Relaxed structures from a DFT study of interstitial H in amorphous Ga-Zn oxide (Ga:Zn = 1:2)

They can include metastable forms and reference structures, such as a clean host or a free molecule. Learned potentials proposed many of the starting structures, and made any amorphous part.

A periodic cell (Ga24HO84Zn48, charge +1), relaxed in r2SCAN:
157
Lattice="12.5613 0 0 0 12.5613 0 0 0 12.5613" pbc="T T T"
Zn 10.82 9.001 0.021
O 4.749 2.659 0.114
Zn 0.453 4.005 0.077
Ga 6.978 10.931 0.301
O 5.431 11.914 0.319
O 2.28 12.103 0.439
Zn 6.454 3.568 0.489
Ga 9.136 6.197 0.46
O 6.575 9.15 0.591
O 2.945 9.404 0.641
O 7.584 1.746 0.671
O 11.425 10.862 0.747
O 10.471 7.315 1.015
O 0.646 7.739 0.977
O 9.175 4.495 1.227
Zn 4.712 8.968 1.223
Zn 3.309 2.636 1.412
O 8.321 11.539 1.382
Zn 0.739 11.588 1.586
Zn 3.943 11.877 1.558
Zn 10.854 3.653 1.698
O 12.368 4.973 1.756
Ga 10.063 11.372 1.918
Zn 6.239 6.378 1.968
Ga 11.973 6.794 1.963
O 4.651 7.241 1.973
O 6.507 4.522 2.128
Zn 1.78 8.859 2.105
Ga 7.974 0.832 2.249
H 8.017 7.996 2.196
O 9.943 0.632 2.41
O 8.086 7.042 2.355
O 0.373 0.755 2.526
O 3.584 0.93 2.685
O 4.465 10.355 2.688
Ga 8.176 4.185 2.779
O 2.174 3.109 2.991
O 6.534 0.033 3.116
O 1.292 10.629 3.175
Ga 11.364 1.186 3.449
Ga 1.904 1.279 3.442
O 8.007 2.438 3.388
Zn 0.471 4.158 3.407
O 10.439 10.447 3.449
O 11.358 3.034 3.543
Zn 3.926 7.209 3.713
O 12.058 7.299 3.702
Ga 5.894 10.968 3.709
O 2.193 8.046 3.82
Zn 4.979 0.866 4.066
O 9.173 4.956 4.116
O 7.097 9.68 4.15
Zn 3.042 10.3 4.234
Zn 12.208 11.006 4.255
Zn 3.069 4.157 4.37
O 4.43 5.444 4.371
Zn 8.686 6.784 4.364
Zn 8.935 10.298 4.659
O 1.363 5.12 4.759
Ga 1.02 6.932 4.85
O 4.62 11.611 4.941
O 11.404 0.242 5.026
Zn 10.262 3.685 5.12
O 6.87 6.804 5.119
Zn 11.298 8.431 5.146
O 1.684 0.98 5.207
Ga 7.484 2.569 5.18
O 4.588 8.514 5.178
O 5.92 1.71 5.441
O 9.363 8.419 5.389
Ga 6.39 8.539 5.403
Ga 5.693 5.489 5.649
O 12.288 9.942 5.835
O 8.402 11.607 5.931
O 9.089 2.333 6.005
Zn 9.647 0.438 6.144
O 6.878 4.146 6.057
O 3.35 3.42 6.215
O 12.108 6.998 6.282
O 2.719 10.213 6.329
O 2.19 7.153 6.411
Ga 2.472 1.838 6.613
Ga 3.441 8.472 6.615
Zn 12.447 0.661 6.68
O 11.174 4.122 6.803
Zn 4.237 11.587 6.826
Zn 5.082 2.536 6.902
Zn 2.816 5.288 6.869
O 9.121 6.315 7.103
O 7.038 8.806 7.142
Ga 0.994 10.3 7.09
Ga 10.926 5.902 7.187
Ga 8.786 8.148 7.173
O 4.757 5.735 7.288
O 3.821 0.872 7.425
Zn 7.289 11.247 7.42
Zn 7.892 4.875 7.531
O 10.736 1.023 7.707
O 1.032 2.025 7.725
O 0.713 11.904 7.9
Zn 0.71 7.117 7.965
Zn 10.106 2.849 8.132
Zn 0.279 3.761 8.061
O 4.199 8.425 8.25
O 1.489 5.248 8.291
O 5.575 11.474 8.286
O 1.055 9.009 8.444
O 5.571 3.132 8.613
Zn 5.969 7.735 8.578
O 9.431 8.719 8.774
O 8.613 11.534 8.838
Ga 5.123 4.877 8.909
O 11.499 6.395 8.871
O 8.583 3.797 8.95
Zn 10.428 12.388 9.089
Zn 1.437 0.634 9.18
Zn 4.654 0.624 9.245
O 6.76 5.85 9.178
O 11.553 3.377 9.477
Zn 2.899 8.906 9.592
Zn 7.136 2.685 9.681
Zn 12.414 9.622 9.819
Zn 10.277 7.485 10.034
Ga 9.004 10.101 10.028
Zn 5.613 10.416 9.985
Zn 2.171 5.604 10.103
O 3.042 1.248 10.243
O 3.865 4.718 10.22
O 6.419 8.654 10.177
O 10.82 10.838 10.175
Zn 7.96 0.148 10.326
O 6.26 1.072 10.326
Zn 11.42 5.052 10.372
O 3.719 10.482 10.427
Ga 7.98 5.254 10.532
O 2.173 7.477 10.628
O 9.536 1.225 10.664
O 0.216 0.684 10.821
Zn 11.393 2.003 10.803
Zn 3.581 3.013 11.053
O 9.697 5.811 11.072
O 11.796 8.209 11.073
O 7.45 10.976 11.068
O 0.917 10.432 11.212
O 7.49 3.705 11.398
O 0.521 5.483 11.373
O 9.101 8.844 11.478
Zn 12 11.64 11.567
Ga 0.749 7.358 11.744
Ga 7.301 8.261 11.7
Zn 1.832 1.058 11.878
Ga 2.595 10.572 11.861
Zn 9.073 2.533 12.133
O 7.475 6.462 12.148
Zn 5.87 1.085 12.257
O 2.012 2.898 12.478
O 11.127 3.001 12.469

A periodic cell (Ga24HO84Zn48, charge +1), relaxed in HSE06:
157
Lattice="12.5613 0 0 0 12.5613 0 0 0 12.5613" pbc="T T T"
Zn 10.817 8.983 0.034
O 4.756 2.682 0.105
Zn 0.464 4.008 0.092
Ga 6.971 10.96 0.316
O 5.428 11.938 0.325
Ga 9.173 6.154 0.373
O 2.272 12.102 0.433
Zn 6.46 3.6 0.463
O 6.559 9.198 0.602
O 7.581 1.757 0.663
O 2.93 9.418 0.652
O 11.412 10.868 0.751
O 10.47 7.271 0.999
O 0.634 7.727 0.975
O 9.187 4.509 1.24
Zn 4.696 8.959 1.225
Zn 3.319 2.644 1.41
O 8.329 11.575 1.368
Zn 0.746 11.587 1.596
Zn 3.938 11.872 1.558
Zn 10.851 3.657 1.708
Zn 6.373 6.467 1.671
O 12.372 4.966 1.766
O 4.709 7.214 1.912
Ga 10.058 11.391 1.921
Ga 11.967 6.783 1.966
O 6.514 4.588 2.071
Zn 1.767 8.843 2.106
Ga 7.967 0.848 2.245
O 9.941 0.649 2.417
H 7.99 8.114 2.398
O 0.376 0.752 2.535
O 8.061 7.164 2.532
O 3.584 0.933 2.68
O 4.467 10.353 2.692
Ga 8.142 4.226 2.772
O 2.181 3.106 2.991
O 6.547 0.013 3.116
O 1.283 10.61 3.172
Ga 1.911 1.281 3.437
O 7.97 2.465 3.364
Zn 0.482 4.148 3.411
O 10.424 10.465 3.446
Ga 11.37 1.185 3.451
O 11.365 3.029 3.549
Zn 3.994 7.189 3.642
O 12.098 7.318 3.692
Ga 5.897 10.951 3.712
O 2.248 8.027 3.801
Zn 4.987 0.835 4.061
O 9.129 4.953 4.137
O 7.093 9.673 4.181
Zn 3.045 10.263 4.23
Zn 12.197 10.991 4.257
Zn 3.076 4.157 4.369
O 4.431 5.445 4.382
Zn 8.637 6.793 4.392
Zn 8.938 10.292 4.68
O 1.373 5.122 4.753
Ga 1.057 6.934 4.825
O 4.63 11.591 4.942
O 11.402 0.243 5.022
Zn 10.242 3.682 5.103
O 1.687 0.978 5.195
Ga 7.463 2.566 5.155
Zn 11.306 8.409 5.159
O 4.608 8.484 5.18
O 6.903 6.807 5.346
O 5.91 1.705 5.431
O 9.378 8.424 5.429
Ga 6.396 8.548 5.447
Ga 5.663 5.496 5.67
O 12.307 9.926 5.831
O 8.402 11.604 5.947
O 9.066 2.334 5.985
O 6.838 4.129 6.032
Zn 9.636 0.442 6.13
O 3.329 3.403 6.207
O 12.113 6.975 6.271
O 2.733 10.185 6.329
O 2.186 7.153 6.404
Ga 2.462 1.823 6.607
Ga 3.456 8.447 6.606
Zn 12.439 0.644 6.679
O 11.157 4.128 6.796
Zn 4.239 11.583 6.823
Zn 5.063 2.531 6.888
Zn 2.792 5.274 6.867
Ga 1.011 10.288 7.083
Ga 10.933 5.905 7.189
O 9.137 6.33 7.17
Ga 8.784 8.159 7.189
O 7.055 8.878 7.177
O 4.719 5.698 7.299
O 3.811 0.867 7.419
Zn 7.885 4.89 7.434
Zn 7.293 11.193 7.437
O 10.726 1.015 7.699
O 1.023 2.02 7.714
Zn 0.715 7.122 7.94
O 0.736 11.896 7.879
Zn 10.122 2.845 8.103
Zn 0.274 3.753 8.055
O 4.207 8.39 8.244
O 1.475 5.245 8.298
O 5.561 11.46 8.301
O 1.059 9.009 8.443
O 5.575 3.133 8.597
Zn 5.989 7.754 8.611
O 9.43 8.736 8.782
O 8.559 3.802 8.893
Ga 5.122 4.869 8.91
O 11.504 6.408 8.869
O 8.6 11.525 8.858
Zn 10.394 12.391 9.088
Zn 1.419 0.635 9.175
Zn 4.634 0.588 9.245
O 6.763 5.841 9.158
O 11.53 3.392 9.471
Zn 2.913 8.892 9.586
Zn 7.094 2.655 9.676
Zn 12.425 9.624 9.826
Zn 10.288 7.511 10.018
Ga 9.01 10.102 10.045
Zn 5.614 10.403 10.008
Zn 2.184 5.614 10.1
O 3.031 1.243 10.238
O 3.865 4.707 10.215
O 6.424 8.641 10.224
O 10.819 10.841 10.169
Zn 7.948 0.131 10.339
O 6.246 1.05 10.328
Ga 8.083 5.102 10.312
Zn 11.458 5.078 10.349
O 3.716 10.463 10.443
O 9.52 1.239 10.637
O 2.174 7.476 10.638
O 0.196 0.69 10.817
Zn 11.384 2.018 10.804
O 9.646 5.818 11.02
Zn 3.572 3.008 11.059
O 11.802 8.204 11.077
O 7.46 10.968 11.089
O 0.914 10.445 11.211
O 7.513 3.712 11.361
O 0.522 5.482 11.383
O 9.11 8.842 11.483
Zn 11.987 11.636 11.563
Ga 0.752 7.354 11.749
Ga 7.317 8.28 11.75
Zn 1.821 1.051 11.866
Ga 2.585 10.567 11.864
Zn 9.073 2.511 12.138
Zn 5.861 1.105 12.262
O 7.452 6.539 12.366
O 2.011 2.887 12.483
O 11.12 3.006 12.472

A periodic cell (Ga24O84Zn48), relaxed in r2SCAN:
156
Lattice="12.5613 0 0 0 12.5613 0 0 0 12.5613" pbc="T T T"
Zn 0.414 4.002 0.049
Zn 10.782 8.988 0.004
O 4.74 2.674 0.092
Ga 6.946 10.964 0.299
O 5.405 11.951 0.333
O 2.278 12.105 0.433
Zn 6.464 3.569 0.492
O 7.58 1.754 0.642
O 6.508 9.197 0.567
O 2.932 9.402 0.647
O 11.424 10.873 0.74
Ga 8.904 6.353 0.959
O 10.435 7.34 1.05
O 0.631 7.735 0.951
Zn 4.696 8.942 1.235
O 9.117 4.496 1.251
Zn 3.319 2.662 1.395
O 8.314 11.57 1.351
Zn 0.723 11.595 1.567
Zn 3.929 11.877 1.571
Zn 10.805 3.695 1.69
O 12.347 4.984 1.735
Ga 11.958 6.804 1.946
Ga 10.046 11.374 1.901
O 4.566 7.218 1.995
Zn 1.759 8.855 2.096
Ga 7.967 0.859 2.235
O 6.395 4.458 2.155
Zn 6.155 6.368 2.172
O 9.943 0.636 2.401
O 0.397 0.777 2.494
O 7.997 6.771 2.505
O 3.602 0.944 2.684
O 4.45 10.346 2.693
Ga 8.099 4.254 2.82
O 2.199 3.128 2.974
O 6.542 0.022 3.11
O 1.278 10.636 3.154
Ga 11.38 1.193 3.413
Ga 1.92 1.296 3.425
O 7.976 2.456 3.364
Zn 0.487 4.168 3.367
O 10.428 10.447 3.431
O 11.388 3.038 3.509
O 12.069 7.32 3.678
Ga 5.878 10.965 3.712
Zn 3.904 7.239 3.763
O 2.181 8.097 3.841
Zn 5.004 0.879 4.065
O 9.138 4.9 4.208
O 7.072 9.692 4.196
Zn 3.02 10.299 4.23
Zn 12.2 10.998 4.234
Zn 3.103 4.186 4.34
O 4.464 5.478 4.41
Zn 8.674 6.775 4.352
Zn 8.924 10.26 4.631
O 1.393 5.144 4.701
Ga 1.018 6.943 4.843
O 4.601 11.625 4.929
O 11.447 0.231 4.981
Zn 10.301 3.653 5.1
Zn 11.294 8.433 5.129
O 1.701 1.01 5.193
Ga 7.525 2.556 5.174
O 6.899 6.8 5.237
O 4.6 8.512 5.205
O 9.367 8.396 5.395
Ga 6.399 8.538 5.443
O 5.968 1.674 5.457
Ga 5.719 5.48 5.704
O 12.295 9.94 5.822
O 9.153 2.258 5.921
O 8.445 11.551 5.947
Zn 9.695 0.377 6.104
O 6.863 4.098 6.113
O 3.393 3.433 6.178
O 12.13 6.998 6.242
O 2.727 10.21 6.322
O 2.213 7.143 6.407
Zn 12.508 0.651 6.632
Ga 2.517 1.855 6.598
Ga 3.445 8.478 6.632
O 11.224 4.114 6.771
Zn 4.258 11.594 6.82
Zn 5.147 2.58 6.882
Zn 2.861 5.286 6.866
Ga 1.002 10.298 7.08
Ga 10.961 5.891 7.161
O 9.153 6.306 7.16
Ga 8.797 8.137 7.179
O 7.053 8.812 7.179
O 4.781 5.734 7.336
O 3.849 0.879 7.407
Zn 7.307 11.236 7.425
Zn 7.944 4.856 7.581
O 10.801 0.961 7.657
O 1.072 2.027 7.703
Zn 0.747 7.109 7.948
O 0.762 11.91 7.876
Zn 10.154 2.771 8.046
Zn 0.307 3.756 8.047
O 1.539 5.219 8.275
O 4.204 8.418 8.264
O 5.59 11.472 8.275
O 1.07 9.011 8.434
Zn 5.974 7.715 8.592
O 5.469 3.098 8.665
O 8.567 3.528 8.755
O 11.599 6.404 8.813
O 9.473 8.758 8.75
O 8.619 11.559 8.851
Ga 5.123 4.866 8.96
Zn 10.436 12.409 9.092
Zn 1.444 0.647 9.168
Zn 4.676 0.697 9.219
O 6.769 5.811 9.23
O 11.576 3.337 9.439
Zn 7.13 2.691 9.649
Zn 2.902 8.899 9.605
Zn 12.42 9.615 9.81
Zn 10.292 7.467 9.952
Ga 9.025 10.122 10.015
Zn 5.628 10.425 9.985
Zn 2.15 5.592 10.102
O 3.042 1.262 10.236
O 6.436 8.642 10.179
O 10.843 10.848 10.154
Zn 7.967 0.166 10.347
O 6.265 1.085 10.327
O 3.866 4.756 10.276
Zn 11.374 5.025 10.301
O 3.733 10.462 10.44
O 2.146 7.47 10.616
O 9.573 1.18 10.709
Ga 7.924 5.393 10.704
O 0.227 0.686 10.815
Zn 11.398 2.006 10.804
O 9.677 5.823 10.771
Zn 3.57 3.025 11.044
O 11.769 8.211 11.055
O 7.396 11.001 11.056
O 0.923 10.43 11.203
O 0.484 5.471 11.336
O 7.484 3.739 11.373
O 9.087 8.938 11.494
Zn 12.004 11.641 11.557
Ga 0.71 7.34 11.718
Ga 7.316 8.326 11.725
Zn 1.839 1.064 11.874
Ga 2.597 10.569 11.863
Zn 9.067 2.568 12.106
Zn 5.855 1.104 12.244
O 7.53 6.54 12.218
O 1.993 2.908 12.474
O 11.108 3.019 12.461

A periodic cell (Ga24O84Zn48), relaxed in HSE06:
156
Lattice="12.5613 0 0 0 12.5613 0 0 0 12.5613" pbc="T T T"
O 4.746 2.678 0.099
Zn 0.423 4.009 0.051
Ga 6.947 10.967 0.308
O 5.415 11.959 0.347
O 2.276 12.103 0.426
Zn 6.467 3.568 0.489
O 7.586 1.756 0.646
O 6.507 9.204 0.566
O 2.934 9.415 0.657
O 11.416 10.885 0.74
O 0.634 7.724 0.947
Ga 8.901 6.375 0.985
O 10.442 7.342 1.055
Zn 4.695 8.937 1.241
O 9.123 4.526 1.272
O 8.319 11.577 1.347
Zn 3.321 2.661 1.399
Zn 0.73 11.601 1.573
Zn 3.928 11.876 1.57
Zn 10.808 3.714 1.681
O 12.352 4.99 1.732
Ga 11.963 6.807 1.947
Ga 10.047 11.383 1.903
O 4.569 7.215 1.997
O 6.414 4.476 2.143
Zn 1.761 8.844 2.095
Ga 7.966 0.855 2.235
Zn 6.166 6.378 2.161
O 9.941 0.639 2.407
O 0.4 0.777 2.504
O 7.993 6.833 2.503
O 3.6 0.945 2.685
O 4.451 10.349 2.7
Ga 8.1 4.236 2.818
O 2.203 3.124 2.979
O 6.553 0.005 3.115
O 1.275 10.632 3.153
Ga 11.382 1.197 3.408
Ga 1.925 1.299 3.426
O 7.954 2.452 3.362
Zn 0.492 4.159 3.354
O 10.42 10.461 3.432
O 11.387 3.038 3.501
O 12.074 7.321 3.675
Ga 5.876 10.957 3.717
Zn 3.905 7.228 3.764
O 2.182 8.085 3.838
Zn 5.016 0.863 4.062
O 9.122 4.9 4.2
O 7.063 9.692 4.218
Zn 3.017 10.297 4.23
Zn 12.194 10.996 4.237
Zn 8.655 6.776 4.346
Zn 3.09 4.189 4.353
O 4.461 5.47 4.42
Zn 8.919 10.253 4.64
O 1.384 5.144 4.688
Ga 1.019 6.937 4.835
O 4.606 11.62 4.932
O 11.457 0.24 4.973
Zn 10.295 3.655 5.09
Zn 11.296 8.428 5.136
O 1.714 1.015 5.189
Ga 7.518 2.559 5.175
O 6.889 6.795 5.239
O 4.6 8.501 5.212
O 9.37 8.393 5.404
O 5.959 1.692 5.45
Ga 6.394 8.529 5.451
Ga 5.716 5.476 5.707
O 12.302 9.937 5.822
O 9.151 2.255 5.892
O 8.452 11.554 5.955
Zn 9.702 0.383 6.087
O 6.861 4.101 6.111
O 3.38 3.434 6.186
O 12.128 6.987 6.232
O 2.729 10.201 6.321
O 2.21 7.139 6.398
Zn 12.507 0.647 6.638
Ga 2.513 1.855 6.598
Ga 3.439 8.472 6.628
O 11.22 4.119 6.763
Zn 4.253 11.604 6.822
Zn 5.134 2.594 6.876
Zn 2.868 5.293 6.882
Ga 1.006 10.295 7.077
Ga 10.959 5.89 7.156
O 9.155 6.303 7.163
Ga 8.794 8.128 7.177
O 7.051 8.784 7.181
O 4.788 5.716 7.344
O 3.846 0.888 7.406
Zn 7.312 11.255 7.43
Zn 7.947 4.85 7.585
O 10.797 0.952 7.653
O 1.071 2.031 7.697
Zn 0.742 7.11 7.93
O 0.786 11.91 7.861
Zn 10.168 2.768 8.037
Zn 0.308 3.76 8.042
O 1.541 5.223 8.28
O 4.192 8.393 8.258
O 5.589 11.473 8.273
O 1.069 9.011 8.427
Zn 5.971 7.718 8.6
O 5.47 3.093 8.665
O 8.563 3.496 8.724
O 9.468 8.753 8.744
O 11.603 6.404 8.8
O 8.611 11.549 8.868
Ga 5.128 4.857 8.969
Zn 10.41 12.418 9.098
Zn 1.437 0.656 9.165
Zn 4.679 0.726 9.216
O 6.764 5.798 9.248
O 11.58 3.338 9.435
Zn 2.91 8.89 9.607
Zn 7.13 2.703 9.653
Zn 12.433 9.609 9.817
Zn 10.299 7.465 9.939
Ga 9.041 10.113 10.008
Zn 5.624 10.426 9.989
Zn 2.159 5.603 10.103
O 10.848 10.842 10.139
O 3.041 1.272 10.234
O 6.423 8.637 10.189
O 6.275 1.09 10.33
O 3.866 4.751 10.274
Zn 11.375 5.029 10.289
Zn 7.961 0.148 10.365
O 3.728 10.448 10.453
O 2.143 7.472 10.628
O 9.578 1.165 10.704
Ga 7.921 5.406 10.72
O 9.669 5.821 10.731
O 0.221 0.687 10.812
Zn 11.4 2.015 10.806
Zn 3.567 3.03 11.063
O 11.772 8.205 11.054
O 7.39 10.99 11.069
O 0.921 10.432 11.208
O 0.483 5.468 11.334
O 7.5 3.746 11.375
O 9.085 8.947 11.49
Zn 11.995 11.636 11.546
Ga 0.706 7.33 11.718
Ga 7.317 8.342 11.725
Zn 1.838 1.06 11.862
Ga 2.591 10.563 11.867
Zn 9.069 2.552 12.097
Zn 5.855 1.106 12.245
O 7.55 6.559 12.223
O 1.994 2.901 12.482
O 11.103 3.02 12.462
Zn 10.78 8.983 12.56

A periodic cell (Ga24HO84Zn48, charge +1), relaxed in r2SCAN:
157
Lattice="12.5613 0 0 0 12.5613 0 0 0 12.5613" pbc="T T T"
Zn 0.397 3.991 0.042
Zn 10.748 8.992 0.005
O 4.74 2.672 0.091
Ga 6.971 10.984 0.265
O 5.406 11.943 0.272
Zn 6.473 3.563 0.483
O 2.967 9.218 0.498
O 2.331 12.06 0.465
O 7.582 1.749 0.637
O 6.544 9.219 0.558
O 11.414 10.876 0.743
Ga 8.874 6.354 0.979
O 0.619 7.732 0.961
O 10.411 7.346 1.058
O 9.103 4.498 1.26
Zn 3.33 2.717 1.404
Zn 4.819 8.953 1.353
O 8.309 11.578 1.357
Zn 0.697 11.612 1.557
Zn 4.022 12.005 1.589
Zn 10.791 3.692 1.686
O 12.327 4.995 1.728
Ga 10.041 11.379 1.909
Ga 11.924 6.8 1.957
O 4.542 7.216 1.994
Ga 7.955 0.855 2.235
O 6.382 4.422 2.161
Zn 6.111 6.312 2.198
Zn 1.603 8.84 2.187
O 9.941 0.637 2.409
O 0.41 0.777 2.494
O 7.954 6.77 2.512
O 4.402 10.373 2.641
O 3.613 0.995 2.708
Ga 8.091 4.231 2.827
O 2.194 3.155 2.974
O 6.486 0.019 3.066
O 1.26 10.599 3.11
Ga 11.384 1.193 3.412
Ga 1.92 1.329 3.432
O 7.961 2.435 3.375
Zn 0.478 4.179 3.357
O 10.422 10.438 3.431
O 11.391 3.037 3.503
O 12.108 7.394 3.659
Ga 5.847 10.967 3.701
Zn 3.9 7.23 3.781
O 2.204 8.129 3.88
Zn 5.007 0.894 4.097
O 9.133 4.893 4.206
O 7.039 9.691 4.175
Zn 12.184 10.989 4.243
Zn 8.654 6.766 4.35
Zn 3.004 10.267 4.25
Zn 3.09 4.208 4.355
O 4.483 5.473 4.391
Zn 8.9 10.255 4.612
O 1.384 5.167 4.68
Ga 1.014 6.958 4.859
O 4.56 11.611 4.907
O 11.466 0.22 4.973
Zn 10.311 3.656 5.099
Zn 11.276 8.444 5.134
O 1.7 1.031 5.199
Ga 7.535 2.537 5.191
O 6.89 6.799 5.244
O 4.593 8.521 5.209
O 9.351 8.399 5.384
Ga 6.394 8.539 5.444
O 5.994 1.63 5.5
Ga 5.719 5.473 5.707
O 12.332 9.923 5.822
O 9.173 2.256 5.919
O 8.434 11.566 5.912
Zn 9.708 0.369 6.094
O 6.851 4.081 6.118
O 3.395 3.451 6.188
O 12.115 6.998 6.23
O 2.207 7.139 6.418
O 2.73 10.203 6.351
Zn 12.527 0.651 6.634
Ga 2.522 1.87 6.605
Ga 3.447 8.471 6.646
O 11.242 4.115 6.77
Zn 4.254 11.6 6.814
Zn 5.159 2.599 6.881
Zn 2.869 5.293 6.91
Ga 1.008 10.292 7.109
Ga 10.95 5.886 7.156
O 9.145 6.306 7.15
Ga 8.787 8.137 7.17
O 7.042 8.809 7.179
O 4.789 5.731 7.341
O 3.847 0.882 7.406
Zn 7.312 11.262 7.401
O 10.818 0.957 7.642
Zn 7.944 4.853 7.58
O 1.084 2.037 7.72
Zn 0.723 7.105 7.931
O 0.759 11.904 7.902
Zn 10.167 2.765 8.029
Zn 0.326 3.772 8.069
O 1.553 5.251 8.328
O 4.186 8.372 8.285
O 5.596 11.474 8.256
O 1.081 8.993 8.476
Zn 5.978 7.704 8.592
O 5.452 3.094 8.679
O 8.577 3.519 8.74
O 9.473 8.765 8.734
O 11.59 6.405 8.807
O 8.637 11.564 8.821
Ga 5.126 4.867 8.972
Zn 10.454 12.406 9.075
Zn 1.453 0.658 9.178
Zn 4.687 0.729 9.205
O 6.773 5.805 9.231
O 11.583 3.326 9.437
Zn 7.136 2.697 9.634
Zn 2.886 8.86 9.611
Zn 12.421 9.635 9.831
Zn 10.272 7.468 9.937
Ga 9.027 10.129 9.996
Zn 5.645 10.428 9.951
Zn 2.177 5.644 10.152
O 6.416 8.638 10.181
O 10.85 10.851 10.153
Zn 7.984 0.175 10.309
O 6.281 1.085 10.308
O 3.053 1.247 10.261
O 3.873 4.771 10.294
Zn 11.348 5.011 10.284
O 3.743 10.437 10.422
O 9.596 1.163 10.709
Ga 7.923 5.392 10.709
O 0.251 0.68 10.846
Zn 11.412 1.999 10.804
O 9.672 5.827 10.764
O 2.232 7.512 10.846
Zn 3.572 3.028 11.044
O 7.418 11.006 11.026
O 11.749 8.218 11.05
O 0.469 5.468 11.322
O 0.919 10.417 11.264
O 7.492 3.732 11.367
O 9.084 8.936 11.473
Zn 11.983 11.652 11.566
Ga 0.635 7.31 11.723
Ga 7.319 8.321 11.712
Ga 2.616 10.658 11.807
Zn 1.856 1.065 11.905
Zn 9.07 2.551 12.094
Zn 5.87 1.115 12.218
O 7.522 6.539 12.217
O 1.991 2.912 12.485
O 11.108 3.017 12.459
H 2.857 8.424 12.491

A periodic cell (Ga24HO84Zn48, charge +1), relaxed in r2SCAN:
157
Lattice="12.5613 0 0 0 12.5613 0 0 0 12.5613" pbc="T T T"
O 1.957 2.914 0.039
Zn 10.787 8.947 0.027
O 4.701 2.643 0.119
Zn 0.372 4 0.08
Ga 6.966 10.932 0.205
O 5.391 11.901 0.164
O 6.46 9.178 0.432
O 2.286 12.127 0.418
Zn 6.388 3.57 0.553
O 2.92 9.395 0.63
O 7.489 1.752 0.72
O 11.423 10.848 0.701
Ga 8.901 6.311 1.023
O 0.619 7.735 0.97
O 10.422 7.311 1.08
Zn 4.683 8.93 1.217
O 9.083 4.433 1.27
O 8.291 11.54 1.294
Zn 3.319 2.605 1.471
Zn 3.976 11.896 1.523
Zn 0.737 11.584 1.551
Zn 10.812 3.7 1.72
O 12.346 4.986 1.779
Ga 10.031 11.354 1.845
Ga 11.958 6.8 1.976
O 4.573 7.229 2.019
Zn 1.773 8.846 2.103
O 6.365 4.433 2.221
Zn 6.133 6.34 2.228
Ga 7.944 0.827 2.259
O 9.921 0.614 2.358
O 0.417 0.774 2.458
O 7.978 6.743 2.545
O 3.616 0.904 2.708
O 4.442 10.362 2.658
Ga 8.075 4.197 2.857
O 2.211 3.081 3.051
O 1.278 10.631 3.145
O 6.494 12.557 3.071
Ga 11.38 1.177 3.339
Ga 1.923 1.242 3.447
O 7.965 2.407 3.405
Zn 0.507 4.137 3.387
O 10.425 10.411 3.359
O 11.393 3.014 3.515
O 12.066 7.307 3.705
Ga 5.871 10.937 3.692
Zn 3.898 7.251 3.784
O 2.171 8.083 3.849
Zn 5.018 0.859 4.108
O 7.073 9.65 4.109
O 9.124 4.862 4.221
Zn 3.005 10.374 4.229
Zn 12.174 10.948 4.194
Zn 3.141 4.198 4.346
O 4.496 5.5 4.444
Zn 8.676 6.734 4.38
Zn 8.933 10.197 4.564
O 1.415 5.12 4.72
Ga 1.017 6.915 4.845
O 11.473 0.212 4.899
O 4.617 11.591 4.946
Zn 10.316 3.636 5.107
O 1.749 0.888 5.214
Ga 7.529 2.52 5.215
Zn 11.293 8.398 5.162
O 4.599 8.534 5.226
O 6.932 6.817 5.35
O 9.369 8.355 5.388
Ga 6.403 8.555 5.407
O 5.972 1.636 5.525
Ga 5.722 5.52 5.776
O 12.229 9.951 5.828
O 8.479 11.593 5.784
O 9.165 2.262 5.94
Zn 9.736 0.392 5.994
O 3.414 3.37 6.16
O 6.832 4.075 6.162
O 12.122 6.96 6.256
O 2.664 10.25 6.31
O 2.203 7.119 6.401
Zn 12.552 0.672 6.517
Ga 2.581 1.785 6.59
Ga 3.369 8.507 6.597
Zn 5.224 2.794 6.831
O 11.234 4.072 6.78
Zn 2.848 5.25 6.868
Zn 4.321 11.589 6.852
O 7.162 9.005 7.065
Ga 0.943 10.301 7.082
Ga 10.963 5.844 7.175
O 9.148 6.248 7.177
Ga 8.777 8.069 7.166
Zn 7.479 11.197 7.32
O 4.737 5.588 7.371
O 3.824 0.788 7.5
O 10.833 0.922 7.568
O 1.09 1.989 7.643
Zn 7.94 4.817 7.675
Zn 0.747 7.076 7.936
O 0.51 11.867 7.944
Zn 10.154 2.69 8.045
Zn 0.306 3.707 8.04
O 4.095 8.429 8.242
O 5.718 11.11 8.181
O 1.532 5.178 8.274
O 1.068 8.987 8.401
Zn 5.807 9.15 8.536
O 5.44 3.057 8.733
O 9.464 8.674 8.748
Zn 10.837 12.025 8.689
O 8.547 3.395 8.751
O 11.613 6.35 8.826
O 8.775 11.53 8.77
Ga 5.143 4.894 9.043
Zn 1.298 0.702 9.178
Zn 4.473 1.346 9.251
O 6.839 5.647 9.325
O 11.584 3.255 9.436
Zn 2.88 8.948 9.626
Zn 7.149 2.588 9.716
H 6.618 7.24 9.714
Zn 12.476 9.486 9.843
Zn 10.303 7.384 9.949
O 6.587 8.18 10.044
Ga 9.098 10.086 9.955
Zn 2.153 5.633 10.068
O 10.915 10.753 10.09
Zn 5.483 11.383 10.203
Zn 8.136 0.123 10.252
O 6.171 0.873 10.269
O 2.846 1.466 10.265
O 3.867 4.808 10.337
Zn 11.417 4.948 10.303
O 3.782 10.514 10.457
O 2.119 7.503 10.614
O 0.145 0.684 10.836
Zn 11.246 1.954 10.82
Ga 7.972 5.272 10.776
O 9.711 5.735 10.786
O 9.415 1.306 10.895
O 7.362 10.956 10.923
O 11.755 8.148 11.085
Zn 3.424 3.179 11.219
O 0.961 10.43 11.156
O 0.516 5.443 11.342
O 7.406 3.659 11.427
O 9.088 8.979 11.496
Zn 12.006 11.595 11.527
Ga 7.379 8.261 11.721
Ga 0.715 7.299 11.75
Zn 1.732 1.105 11.916
Ga 2.609 10.591 11.868
O 7.578 6.49 12.246
Zn 5.879 1.126 12.251
Zn 9.016 2.621 12.279
O 11.13 3.024 12.495
